Relaxed crystal structures

Pb7SiTe8 (Fm-3m), relaxed in r2SCAN+rVV10:
{"group": "Fm-3m", "cell": {"a": 12.83}, "sites": [["Pb", "4a", 0, 0, 0], ["Pb", "24d", 0, 0.25, 0.25], ["Si", "4b", 0.5, 0.5, 0.5], ["Te", "8c", 0.25, 0.25, 0.25], ["Te", "24e", 0.2616, 0, 0]]}

SiTe (Fm-3m), relaxed in r2SCAN+rVV10:
{"group": "Fm-3m", "cell": {"a": 5.757}, "sites": [["Si", "4a", 0, 0, 0], ["Te", "4b", 0.5, 0.5, 0.5]]}

SnGe7Te8 (Fm-3m), relaxed in r2SCAN+rVV10:
{"group": "Fm-3m", "cell": {"a": 11.982}, "sites": [["Ge", "4a", 0, 0, 0], ["Ge", "24d", 0, 0.25, 0.25], ["Sn", "4b", 0.5, 0.5, 0.5], ["Te", "8c", 0.25, 0.25, 0.25], ["Te", "24e", 0.2443, 0, 0]]}

Ge7SiTe8 (Fm-3m), relaxed in r2SCAN+rVV10:
{"group": "Fm-3m", "cell": {"a": 11.84}, "sites": [["Ge", "4a", 0, 0, 0], ["Ge", "24d", 0, 0.25, 0.25], ["Si", "4b", 0.5, 0.5, 0.5], ["Te", "8c", 0.25, 0.25, 0.25], ["Te", "24e", 0.2531, 0, 0]]}
